Relaxed structures from a DFT study of these cases:
- MoO2Cl2 adsorbed on a full inhibitor layer of butanal (bound by butanal → C4H7O* + ½ H2; 5.9 per nm²) on bare Mo(110)
- the reaction MoO2Cl2 → MoOCl2* + O* at a full inhibitor layer of butanal (bound by butanal → C4H7O* + ½ H2; 5.9 per nm²) on bare Mo(110)
- the reaction MoO2Cl2 → MoO2Cl2* (between the inhibitors) at a full inhibitor layer of butanal (bound by butanal → C4H7O* + ½ H2; 5.9 per nm²) on bare Mo(110)
- the reaction MoO2Cl2 → MoO2Cl* + Cl* at a full inhibitor layer of butanal (bound by butanal → C4H7O* + ½ H2; 5.9 per nm²) on bare Mo(110)
- MoO2Cl2 adsorbed on a full inhibitor layer of butanal (bound by butanal → C4H7O* + ½ H2; 5.9 per nm²), less one molecule per cell, on bare Mo(110)
- the reaction MoO2Cl2 → MoOCl2* + O* at a full inhibitor layer of butanal (bound by butanal → C4H7O* + ½ H2; 5.9 per nm²), less one molecule per cell, on bare Mo(110)
- the reaction MoO2Cl2 → MoO2Cl* + Cl* at a full inhibitor layer of butanal (bound by butanal → C4H7O* + ½ H2; 5.9 per nm²), less one molecule per cell, on bare Mo(110)

They can include metastable forms and reference structures, such as a clean host or a free molecule. Learned potentials proposed many of the starting structures, and made any amorphous part.

A slab (C32Cl2H56Mo89O10), relaxed in r2SCAN+rVV10 with the first 44 atoms held:
189
Lattice="12.9631 0 0 -6.1003 11.8623 0 0 0 30" pbc="T T F"
Mo 6.482 0 6
Mo 9.15 0.539 6
Mo 11.819 1.078 6
Mo 1.525 1.618 6
Mo 4.194 2.157 6
Mo 6.863 2.696 6
Mo 9.532 3.235 6
Mo -0.762 3.774 6
Mo 1.906 4.314 6
Mo 4.575 4.853 6
Mo 7.244 5.392 6
Mo -3.05 5.931 6
Mo -0.381 6.47 6
Mo 2.288 7.01 6
Mo 4.957 7.549 6
Mo 7.625 8.088 6
Mo -2.669 8.627 6
Mo 0 9.166 6
Mo 2.669 9.706 6
Mo 5.338 10.245 6
Mo -4.957 10.784 6
Mo -2.288 11.323 6
Mo 0 0 8.223
Mo 2.669 0.539 8.223
Mo 5.338 1.078 8.223
Mo 8.007 1.618 8.223
Mo 10.676 2.157 8.223
Mo 0.381 2.696 8.223
Mo 3.05 3.235 8.223
Mo 5.719 3.774 8.223
Mo 8.388 4.314 8.223
Mo -1.906 4.853 8.223
Mo 0.763 5.392 8.223
Mo 3.431 5.931 8.223
Mo 6.1 6.47 8.223
Mo 8.769 7.01 8.223
Mo -1.525 7.549 8.223
Mo 1.144 8.088 8.223
Mo 3.813 8.627 8.223
Mo 6.482 9.166 8.223
Mo -3.813 9.706 8.223
Mo -1.144 10.245 8.223
Mo 1.525 10.784 8.223
Mo 4.194 11.323 8.223
Mo 11.809 1.089 10.445
Mo 1.512 1.611 10.429
Mo 4.206 2.169 10.391
Mo 9.543 3.207 10.392
Mo -0.768 3.777 10.436
Mo 2.285 7.015 10.445
Mo -0.01 9.187 10.406
Mo -4.973 10.754 10.438
Mo 9.142 0.518 10.501
Mo 6.862 2.667 10.488
Mo 1.89 4.339 10.451
Mo 4.604 4.852 10.467
Mo 7.259 5.396 10.469
Mo 9.921 5.909 10.47
Mo -0.379 6.48 10.475
Mo 4.951 7.542 10.485
Mo 7.627 8.08 10.471
Mo -2.68 8.594 10.476
Mo 2.688 9.713 10.478
Mo 5.322 10.253 10.48
Mo -2.288 11.323 10.456
Mo 0.399 11.857 10.484
Mo 2.617 0.559 12.53
Mo 0.006 0.003 12.639
Mo 10.689 2.127 12.573
Mo 0.391 2.756 12.626
Mo 3.037 3.217 12.582
Mo 8.432 4.229 12.605
Mo -1.984 4.814 12.591
Mo 3.409 5.95 12.622
Mo -1.466 7.584 12.609
Mo 1.112 8.073 12.557
Mo 6.433 9.03 12.648
Mo -1.167 10.185 12.592
Mo 7.998 1.686 12.68
Mo 5.684 3.844 12.663
Mo 0.761 5.389 12.712
Mo 6.245 6.479 12.704
Mo 3.805 8.558 12.745
Mo -3.809 9.733 12.684
Mo 1.53 10.777 12.676
Mo 4.295 11.335 12.663
Mo 5.237 1.075 12.754
Mo 8.813 7.021 12.762
O -4.494 11.313 13.839
O 3.532 1.671 13.955
O 4.07 4.377 13.973
O -2.509 6.394 14.138
O 7.394 0.397 14.225
O 11.512 0.677 14.205
O 3.202 10.415 14.197
O 6.356 5.008 14.304
O 3.43 7.209 14.322
O -4.214 8.555 14.325
H -0.115 10.349 14.417
C 7.678 4.707 14.607
C 0.972 7.138 14.606
C 2.231 7.833 14.584
C -0.811 11.24 14.601
C 6.102 0.558 14.715
C 7.955 3.281 14.674
H 1.091 6.037 14.71
C 7.473 8.967 14.682
H 7.008 2.747 14.799
H 6.992 6.97 14.819
C 6.5 7.95 14.833
Cl -0.172 3.832 14.894
Mo 2.027 2.773 14.965
C 3.764 3.904 15.279
H 8.137 5.367 15.341
H 2.348 8.634 15.305
H 7.477 9.861 15.298
H 9.345 1.826 15.418
H -0.98 7.686 15.443
H -2.255 9.889 15.4
C 11.904 0.433 15.502
C -2.482 6.171 15.5
C 3.293 10.675 15.532
H -2.737 11.558 15.487
H 6.026 1.225 15.573
H 9.87 3.493 15.589
C -1.883 10.898 15.614
H 6.312 11.342 15.606
C 9 2.833 15.666
H 4.619 3.397 15.727
H 2.387 5.485 15.74
C 0.076 7.708 15.696
H -1.704 5.471 15.784
H 0.319 8.77 15.789
H 4.791 7.256 15.929
H 4.305 10.841 15.872
C 5.552 8.028 16.01
H 5.023 8.984 16.017
C 2.755 4.523 16.073
H 8.931 7.427 16.149
H 1.265 10.599 16.081
H 11.238 2.193 16.398
C -3.276 6.705 16.425
C 2.289 10.738 16.405
C 11.713 1.235 16.546
Cl 2.172 1.299 16.763
H 0.109 5.952 16.98
C 0.326 7.022 17.035
C 8.452 2.835 17.092
C -1.412 10.959 17.068
H 7.625 2.124 17.183
H 5.053 0.093 17.327
H 6.805 6.865 17.346
H 1.373 7.128 17.327
C 6.322 7.846 17.318
H -0.614 10.24 17.271
H 8.074 3.823 17.363
H 7.097 8.606 17.434
C 2.898 4.446 17.582
H -5.586 11.122 17.61
H 4.832 5.41 17.667
H -2.246 10.736 17.737
H 9.216 2.548 17.818
H 3.484 6.528 17.837
H -0.291 7.452 17.825
H 3.273 3.463 17.869
C -3.149 6.369 17.877
H 5.707 10.603 17.879
C 2.529 10.979 17.861
C 12.095 0.894 17.952
H 1.912 4.543 18.048
H -2.291 5.707 18.034
H 3.527 11.402 18
C 3.838 5.529 18.104
H 8.93 5.808 18.204
H 5.653 7.91 18.18
C 6.468 11.329 18.178
H 1.819 11.73 18.225
H -0.098 1.595 18.292
H 3.112 8.957 18.385
H -2.173 8.23 18.452
H 11.222 1.092 18.59
H -3.92 8.246 18.646
H 1.39 9.275 18.597
C -3.03 7.622 18.747
C 2.386 9.709 18.704
H 3.934 5.484 19.191
H 6.691 11.159 19.233
H -2.92 7.361 19.801
H 2.55 9.918 19.763

A slab (C32Cl2H56Mo89O10), relaxed in r2SCAN+rVV10 with the first 44 atoms held:
189
Lattice="12.9631 0 0 -6.1003 11.8623 0 0 0 30" pbc="T T F"
Mo 6.482 0 6
Mo 9.15 0.539 6
Mo 11.819 1.078 6
Mo 1.525 1.618 6
Mo 4.194 2.157 6
Mo 6.863 2.696 6
Mo 9.532 3.235 6
Mo -0.762 3.774 6
Mo 1.906 4.314 6
Mo 4.575 4.853 6
Mo 7.244 5.392 6
Mo -3.05 5.931 6
Mo -0.381 6.47 6
Mo 2.288 7.01 6
Mo 4.957 7.549 6
Mo 7.625 8.088 6
Mo -2.669 8.627 6
Mo 0 9.166 6
Mo 2.669 9.706 6
Mo 5.338 10.245 6
Mo -4.957 10.784 6
Mo -2.288 11.323 6
Mo 0 0 8.223
Mo 2.669 0.539 8.223
Mo 5.338 1.078 8.223
Mo 8.007 1.618 8.223
Mo 10.676 2.157 8.223
Mo 0.381 2.696 8.223
Mo 3.05 3.235 8.223
Mo 5.719 3.774 8.223
Mo 8.388 4.314 8.223
Mo -1.906 4.853 8.223
Mo 0.763 5.392 8.223
Mo 3.431 5.931 8.223
Mo 6.1 6.47 8.223
Mo 8.769 7.01 8.223
Mo -1.525 7.549 8.223
Mo 1.144 8.088 8.223
Mo 3.813 8.627 8.223
Mo 6.482 9.166 8.223
Mo -3.813 9.706 8.223
Mo -1.144 10.245 8.223
Mo 1.525 10.784 8.223
Mo 4.194 11.323 8.223
Mo 11.803 1.085 10.447
Mo 1.526 1.614 10.437
Mo 4.211 2.176 10.39
Mo 9.53 3.23 10.414
Mo 2.268 7.018 10.432
Mo -0.024 9.188 10.405
Mo 2.685 9.716 10.449
Mo 9.154 0.55 10.464
Mo 6.88 2.681 10.473
Mo -0.772 3.788 10.453
Mo 1.891 4.34 10.453
Mo 4.596 4.869 10.458
Mo 7.265 5.387 10.455
Mo 9.917 5.908 10.496
Mo -0.389 6.483 10.478
Mo 4.953 7.55 10.465
Mo 7.634 8.065 10.465
Mo -2.676 8.601 10.474
Mo 5.327 10.243 10.508
Mo -4.968 10.749 10.462
Mo -2.284 11.324 10.469
Mo 0.403 11.86 10.472
Mo 1.531 10.777 12.539
Mo 0.04 0.094 12.644
Mo 2.614 0.554 12.551
Mo 10.667 2.101 12.589
Mo 0.395 2.787 12.616
Mo 3.112 3.218 12.563
Mo 5.825 3.759 12.642
Mo -1.977 4.796 12.596
Mo 3.402 5.909 12.642
Mo -1.498 7.624 12.604
Mo 1.141 8.106 12.551
Mo -1.201 10.212 12.621
Mo 8.06 1.555 12.667
Mo 8.323 4.23 12.676
Mo 0.814 5.431 12.748
Mo 6.186 6.468 12.685
Mo 8.725 7.009 12.733
Mo 3.814 8.516 12.709
Mo 6.453 9.057 12.669
Mo -3.843 9.756 12.702
Mo 4.29 11.262 12.705
Mo 5.314 1.048 12.761
O 3.524 1.693 13.931
O -4.531 11.28 13.861
O 4.208 4.367 13.969
O 11.435 0.682 14.128
O -2.466 6.432 14.103
O 8.068 8.691 14.226
O 4.815 9.704 14.157
O 7.84 0.22 14.305
O 3.55 7.219 14.349
H -0.218 10.453 14.496
C 7.357 5.613 14.613
O 6.153 6.266 14.648
C 1.1 7.253 14.59
C 2.386 7.922 14.554
C -0.625 11.506 14.589
C 6.557 0.601 14.665
H 6.275 3.822 14.737
C 7.342 4.137 14.673
H 1.225 6.162 14.743
Cl -0.209 4.087 14.797
Mo 1.971 2.874 14.857
C 3.774 3.9 15.239
H 8.135 6.126 15.186
H 2.513 8.752 15.245
H -2.665 11.395 15.296
C -2.603 6.072 15.421
H -0.849 7.771 15.389
C 11.674 0.775 15.48
H 6.53 1.316 15.487
C 8.041 9.114 15.539
C 4.645 9.564 15.52
H 8.217 2.393 15.618
H 10.362 4.996 15.55
C 0.203 7.862 15.648
H 4.536 3.283 15.715
H 2.498 5.557 15.693
H 0.41 8.937 15.663
H -4.407 10.059 15.695
H 3.414 11.232 15.708
C -1.674 11.627 15.682
H 12.367 0.026 15.848
H 10.472 2.436 15.753
C 8.041 3.448 15.841
H 5.123 8.679 15.917
H 4.371 0.812 15.983
H 9.033 3.88 15.957
C 2.798 4.572 16.022
C 11.135 1.723 16.236
C 3.908 10.413 16.225
H 6.883 7.558 16.332
H -2.792 7.958 16.316
C -2.797 6.882 16.456
C 7.417 8.483 16.53
Cl 1.776 1.315 16.608
H -1.431 9.709 16.682
C -1.398 10.775 16.915
C 0.469 7.282 17.03
H 6.308 3.107 17.121
H 0.186 6.227 17.074
C 7.286 3.596 17.161
H 1.532 7.358 17.278
H -0.42 10.993 17.349
H 7.117 4.65 17.396
C 2.95 4.497 17.528
H 4.901 5.444 17.517
H 1.576 9.855 17.615
C 11.379 1.863 17.702
H 0.056 3.274 17.69
H -1.533 4.039 17.677
C 3.693 10.322 17.699
H -2.159 10.978 17.673
H 1.932 11.58 17.708
H 3.297 3.502 17.821
H 9.752 5.265 17.78
C -3.215 6.359 17.793
H 3.572 6.567 17.754
H -0.093 7.818 17.797
H 8.698 6.645 17.924
C 7.378 9.047 17.928
H 6.926 10.046 17.903
H 12.028 1.05 18.042
H 7.847 3.151 17.988
H 1.978 4.637 18.012
C 3.932 5.567 18.008
C -0.958 3.205 18.085
H 4.005 9.34 18.067
C 2.238 10.594 18.07
H 10.424 1.751 18.234
H 4.331 11.058 18.205
H -4.567 9.198 18.306
H 5.59 7.973 18.526
C 6.597 8.168 18.898
H -1.419 6.456 19.015
C -2.426 6.872 18.993
H 7.076 7.197 19.04
H -2.339 7.962 18.969
H 4.082 5.522 19.09
H -0.915 3.323 19.17
H 2.086 10.566 19.15
H -2.926 6.597 19.924
H 6.509 8.641 19.877

A slab (C32H56Mo88O8), relaxed in r2SCAN+rVV10 with the first 44 atoms held:
184
Lattice="12.9631 0 0 -6.1003 11.8623 0 0 0 27.5" pbc="T T F"
Mo 6.482 0 6
Mo 9.15 0.539 6
Mo 11.819 1.078 6
Mo 1.525 1.618 6
Mo 4.194 2.157 6
Mo 6.863 2.696 6
Mo 9.532 3.235 6
Mo -0.762 3.774 6
Mo 1.906 4.314 6
Mo 4.575 4.853 6
Mo 7.244 5.392 6
Mo -3.05 5.931 6
Mo -0.381 6.47 6
Mo 2.288 7.01 6
Mo 4.957 7.549 6
Mo 7.625 8.088 6
Mo -2.669 8.627 6
Mo 0 9.166 6
Mo 2.669 9.706 6
Mo 5.338 10.245 6
Mo -4.957 10.784 6
Mo -2.288 11.323 6
Mo 0 0 8.223
Mo 2.669 0.539 8.223
Mo 5.338 1.078 8.223
Mo 8.007 1.618 8.223
Mo 10.676 2.157 8.223
Mo 0.381 2.696 8.223
Mo 3.05 3.235 8.223
Mo 5.719 3.774 8.223
Mo 8.388 4.314 8.223
Mo -1.906 4.853 8.223
Mo 0.763 5.392 8.223
Mo 3.431 5.931 8.223
Mo 6.1 6.47 8.223
Mo 8.769 7.01 8.223
Mo -1.525 7.549 8.223
Mo 1.144 8.088 8.223
Mo 3.813 8.627 8.223
Mo 6.482 9.166 8.223
Mo -3.813 9.706 8.223
Mo -1.144 10.245 8.223
Mo 1.525 10.784 8.223
Mo 4.194 11.323 8.223
Mo 1.529 1.61 10.441
Mo 4.181 2.18 10.431
Mo 9.533 3.234 10.412
Mo 2.286 7.028 10.436
Mo -0.02 9.186 10.413
Mo 2.679 9.71 10.444
Mo -4.952 10.763 10.443
Mo -2.285 11.327 10.435
Mo 9.153 0.547 10.465
Mo 11.81 1.08 10.46
Mo 6.876 2.687 10.466
Mo -0.752 3.773 10.462
Mo 1.912 4.324 10.464
Mo 4.59 4.858 10.485
Mo 7.252 5.382 10.455
Mo 9.912 5.907 10.468
Mo -0.384 6.479 10.473
Mo 4.953 7.552 10.481
Mo 7.616 8.07 10.471
Mo -2.676 8.599 10.486
Mo 5.321 10.247 10.49
Mo 0.395 11.855 10.464
Mo 0.078 0.113 12.568
Mo 2.628 0.523 12.585
Mo 5.305 1.057 12.608
Mo 8.068 1.54 12.643
Mo 10.684 2.182 12.608
Mo 0.453 2.829 12.617
Mo 2.984 3.188 12.602
Mo -1.997 4.804 12.618
Mo 0.768 5.434 12.64
Mo -1.478 7.584 12.608
Mo 1.152 8.116 12.582
Mo -3.808 9.737 12.571
Mo -1.206 10.223 12.631
Mo 1.518 10.782 12.571
Mo 5.703 3.693 12.681
Mo 8.283 4.227 12.655
Mo 3.42 5.893 12.661
Mo 6.179 6.463 12.663
Mo 8.762 6.883 12.732
Mo 3.844 8.535 12.708
Mo 6.508 9.173 12.662
Mo 4.273 11.241 12.67
O 11.48 0.7 14.029
O 3.998 4.291 14.096
O 8.194 8.643 14.111
O -2.416 6.428 14.169
O 4.815 9.751 14.19
O 7.563 0.269 14.313
O 3.574 7.245 14.337
C -0.936 11.677 14.548
C 6.292 0.714 14.635
C 7.362 4.09 14.648
C 7.41 5.569 14.57
O 6.209 6.238 14.624
C 1.112 7.202 14.645
C 2.383 7.905 14.563
H -0.582 10.596 14.578
H 6.293 3.809 14.789
H 1.239 6.105 14.832
H 8.195 6.07 15.142
H -3.017 11.548 15.128
H -1.049 5.328 15.245
H 2.505 8.744 15.245
C 12.032 0.779 15.283
C -2.009 5.842 15.342
H 6.287 1.478 15.414
C -4.522 8.838 15.445
C 4.04 0.037 15.548
H 8.225 2.307 15.517
C 3.976 4.087 15.457
H -0.825 7.747 15.533
C 4.543 9.739 15.537
H 3.482 11.531 15.516
H -1.371 2.799 15.61
H 0.412 8.962 15.603
H -3.588 9.362 15.643
H 6.37 11.706 15.623
H 3.915 1.113 15.703
H 4.207 3.058 15.727
C 8.169 3.379 15.731
H 9.2 3.734 15.688
C 0.242 7.883 15.702
C -0.912 1.895 16.01
H 3.557 6.043 16.007
H 4.91 8.853 16.045
C 3.851 10.709 16.127
H 6.758 7.832 16.151
C 3.741 5.036 16.356
C 7.651 8.392 16.419
H 1.779 2.269 16.497
C -2.658 5.856 16.507
H 9.379 6.414 16.613
H -1.679 10.133 16.757
H 0.936 3.762 16.855
C -1.806 11.212 16.888
C 7.592 3.604 17.128
C 0.617 7.441 17.114
C 1.108 2.744 17.217
H 6.539 3.308 17.171
H 7.847 0.142 17.289
C -0.198 1.958 17.32
H 0.438 6.371 17.25
H 1.678 7.626 17.307
H 1.383 10.283 17.295
H 7.642 4.662 17.402
H -0.894 11.595 17.353
H -1.133 4.773 17.519
C 3.488 10.745 17.573
H -2.638 11.375 17.58
H 0.017 0.941 17.665
C -2.164 5.093 17.694
H 10.214 4.169 17.8
C 3.812 4.834 17.832
C 2.002 11.052 17.761
H 8.135 3.032 17.885
H 0.038 7.98 17.868
C 7.954 8.613 17.864
H -4.042 9.116 17.966
H -0.844 2.415 18.079
H 4.146 3.818 18.067
H 5.742 5.808 18.056
H 3.748 9.797 18.055
H 6.718 10.385 18.092
H 4.077 11.524 18.078
H 1.614 2.806 18.183
H 2.812 4.942 18.271
H 4.361 6.879 18.28
H 8.054 7.643 18.369
C 4.736 5.871 18.475
H 5.909 8.884 18.532
C 6.862 9.415 18.573
H 1.736 11.11 18.819
H -1.705 6.812 18.943
C -2.264 5.877 19
H 9.658 6.123 19.222
H 4.799 5.738 19.557
H 7.109 9.58 19.623
H -1.875 5.296 19.838

A slab (C32Cl2H56Mo89O10), relaxed in r2SCAN+rVV10 with the first 44 atoms held:
189
Lattice="12.9631 0 0 -6.1003 11.8623 0 0 0 30" pbc="T T F"
Mo 6.482 0 6
Mo 9.15 0.539 6
Mo 11.819 1.078 6
Mo 1.525 1.618 6
Mo 4.194 2.157 6
Mo 6.863 2.696 6
Mo 9.532 3.235 6
Mo -0.762 3.774 6
Mo 1.906 4.314 6
Mo 4.575 4.853 6
Mo 7.244 5.392 6
Mo -3.05 5.931 6
Mo -0.381 6.47 6
Mo 2.288 7.01 6
Mo 4.957 7.549 6
Mo 7.625 8.088 6
Mo -2.669 8.627 6
Mo 0 9.166 6
Mo 2.669 9.706 6
Mo 5.338 10.245 6
Mo -4.957 10.784 6
Mo -2.288 11.323 6
Mo 0 0 8.223
Mo 2.669 0.539 8.223
Mo 5.338 1.078 8.223
Mo 8.007 1.618 8.223
Mo 10.676 2.157 8.223
Mo 0.381 2.696 8.223
Mo 3.05 3.235 8.223
Mo 5.719 3.774 8.223
Mo 8.388 4.314 8.223
Mo -1.906 4.853 8.223
Mo 0.763 5.392 8.223
Mo 3.431 5.931 8.223
Mo 6.1 6.47 8.223
Mo 8.769 7.01 8.223
Mo -1.525 7.549 8.223
Mo 1.144 8.088 8.223
Mo 3.813 8.627 8.223
Mo 6.482 9.166 8.223
Mo -3.813 9.706 8.223
Mo -1.144 10.245 8.223
Mo 1.525 10.784 8.223
Mo 4.194 11.323 8.223
Mo 11.821 1.08 10.436
Mo 4.197 2.158 10.431
Mo 9.55 3.23 10.387
Mo 1.885 4.302 10.447
Mo 2.288 7.031 10.442
Mo -0.002 9.179 10.425
Mo 5.321 10.234 10.442
Mo -4.955 10.776 10.397
Mo 9.134 0.53 10.489
Mo 1.539 1.629 10.461
Mo 6.862 2.694 10.527
Mo -0.747 3.784 10.466
Mo 4.59 4.835 10.473
Mo 7.231 5.38 10.485
Mo 9.905 5.919 10.47
Mo -0.387 6.479 10.484
Mo 4.971 7.545 10.478
Mo 7.624 8.089 10.463
Mo -2.66 8.616 10.458
Mo 2.683 9.719 10.452
Mo -2.3 11.322 10.45
Mo 0.375 11.86 10.472
Mo 2.705 0.499 12.529
Mo 3.421 5.959 12.462
Mo -0.006 0.056 12.553
Mo 7.987 1.746 12.635
Mo 10.701 2.241 12.559
Mo 8.707 7.022 12.602
Mo -1.451 7.542 12.635
Mo 6.533 9.125 12.606
Mo -1.149 10.142 12.608
Mo 5.298 1.006 12.668
Mo 0.368 2.641 12.663
Mo 3.053 3.232 12.68
Mo 5.564 3.808 12.683
Mo 8.439 4.295 12.684
Mo -2.01 4.837 12.653
Mo 0.861 5.38 12.712
Mo 6.21 6.525 12.745
Mo 1.134 7.968 12.674
Mo 3.714 8.695 12.713
Mo -3.809 9.677 12.658
Mo 1.578 10.706 12.656
Mo 4.282 11.396 12.706
O 7.204 0.385 14.05
O 3.862 7.093 14.145
O 1.331 3.793 14.18
O 3.125 10.474 14.229
O 10.568 0.94 14.283
O -1.942 6.241 14.288
O -3.91 8.391 14.279
C 11.767 0.3 14.531
C -0.018 1.156 14.534
O 6.175 5.057 14.515
C 2.671 7.737 14.499
C 7.861 9.048 14.55
H -0.47 10.376 14.47
C 7.586 4.733 14.642
C 1.469 6.913 14.646
C -1.03 11.382 14.604
C 6.012 0.574 14.718
H -0.391 2.185 14.722
C 7.866 3.293 14.709
C 6.671 8.203 14.697
H 6.919 2.75 14.752
H 1.807 5.883 14.83
H 7.024 7.189 14.942
Cl 4.217 3.079 14.957
H -4.621 11.655 15.152
H 1.945 1.459 15.291
H 2.838 8.473 15.282
H -4.978 9.843 15.284
H 5.619 11.393 15.3
H 8.064 5.388 15.367
H 5.187 9.573 15.426
H -2.863 10.59 15.375
C 1.112 0.771 15.465
C 1.18 3.862 15.55
H -0.853 4.301 15.54
C -2.513 6.15 15.517
H 0.114 8.336 15.524
H 6.056 1.249 15.568
H 8.979 1.7 15.589
C 3.079 10.788 15.559
H 9.816 3.213 15.653
C -2.069 11.269 15.698
C 8.824 2.764 15.767
H 10.083 5.156 15.753
H -0.278 6.676 15.834
C 0.556 7.366 15.779
C 5.686 8.667 15.766
H 3.581 0.386 15.858
H 4.903 7.922 15.865
H 1.086 10.289 15.926
H 4.004 11.17 15.963
H 2.098 3.688 16.1
H -2.229 8.12 16.142
C 0.029 4.135 16.154
C 2.014 10.661 16.346
Mo 5.171 4.92 16.419
C -2.612 7.139 16.407
O 3.843 5.941 16.557
H -0.969 9.824 16.913
C 0.787 0.731 16.957
C -1.497 10.775 17.026
O 6.527 5.71 17.09
C 1.226 7.439 17.15
C 6.305 8.89 17.145
H 12.869 0.118 17.162
C 8.291 2.949 17.184
H 2.052 8.151 17.174
H 7.042 9.696 17.158
H 0.598 1.73 17.343
H 7.312 2.476 17.291
H 1.635 6.47 17.436
H -0.799 11.5 17.446
H 1.623 0.307 17.521
H 8.171 4 17.451
H 6.786 7.976 17.49
C -0.112 4.258 17.635
C -3.28 6.988 17.733
H 9.905 0.416 17.839
H 10.707 4.056 17.785
H 9.253 5.986 17.824
H 8.834 7.678 17.776
H -2.301 10.623 17.751
C 2.004 11.059 17.789
H 7.413 0.041 17.909
H 8.954 2.485 17.916
H 11.558 2.517 17.89
H -0.175 5.32 17.892
H 0.495 7.745 17.904
H 5.527 9.141 17.869
Cl 4.777 3.349 18.075
H 0.794 3.883 18.124
C -1.362 3.57 18.176
H 4.054 10.604 18.336
H 1.561 10.246 18.377
C 3.354 11.441 18.377
H -1.916 8.273 18.838
C -2.362 7.279 18.922
H -1.549 6.555 18.981
H -1.402 3.63 19.265
H 3.246 11.739 19.42
H -2.919 7.24 19.86
